Relaxed surfaces of BeCN2 (I-4m2)

Miller indices refer to the conventional cell with roughly a = 3.0 Å, c = 8.6 Å. A slab's termination, or an adsorbate's site, needn't be the most stable one. Unless it was free, the lattice is the bulk crystal's, which may come from another functional.

A (100) slab (7 Be, 7 C and 14 N atoms), relaxed in r2SCAN:
28
Lattice="2.9701 0 0 0 8.5706 0 0 0 22.3303" pbc="T T F"
N 1.485 0.727 6.517
C 1.485 1.993 6.677
Be 0 0.123 6.941
N 1.485 3.148 6.899
Be 1.485 4.261 8.117
N 0 5.202 8.071
C 0 6.415 8.147
N 0 7.636 8.225
N 1.485 0.997 9.623
Be 0 0.065 9.684
C 1.485 2.224 9.673
N 1.485 3.44 9.708
Be 1.485 4.365 11.165
N 0 5.303 11.165
C 0 6.521 11.165
N 0 7.744 11.165
Be 0 0.065 12.646
N 1.485 3.44 12.623
N 1.485 0.997 12.707
C 1.485 2.224 12.657
N 0 7.636 14.105
Be 1.485 4.261 14.213
C 0 6.415 14.183
N 0 5.202 14.26
Be 0 0.123 15.389
N 1.485 3.148 15.431
C 1.485 1.993 15.653
N 1.485 0.727 15.813

A (112) slab (7 Be, 7 C and 14 N atoms), relaxed in r2SCAN:
28
Lattice="4.2004 0 0 0 4.7723 0 0 0 25.8094" pbc="T T F"
N 3.487 1.406 6.74
C 3.279 2.479 7.217
Be 3.995 0.128 7.537
N 3.046 3.59 7.726
N 1.045 0.365 8.643
C 1.05 1.476 9.15
Be 2.074 3.843 9.112
N 1.028 2.575 9.668
N 3.133 4.212 10.482
C 3.132 0.534 11.02
Be 4.178 2.928 11.024
N 3.131 1.633 11.554
N 1.031 3.289 12.369
Be 2.082 1.999 12.905
C 1.032 4.386 12.905
N 1.031 0.71 13.44
N 3.131 2.366 14.255
Be 4.178 1.071 14.786
C 3.132 3.465 14.789
N 3.133 4.56 15.327
N 1.028 1.424 16.142
Be 2.074 0.155 16.697
C 1.05 2.522 16.66
N 1.045 3.634 17.167
N 3.046 0.409 18.084
Be 3.995 3.871 18.272
C 3.279 1.52 18.592
N 3.487 2.593 19.07
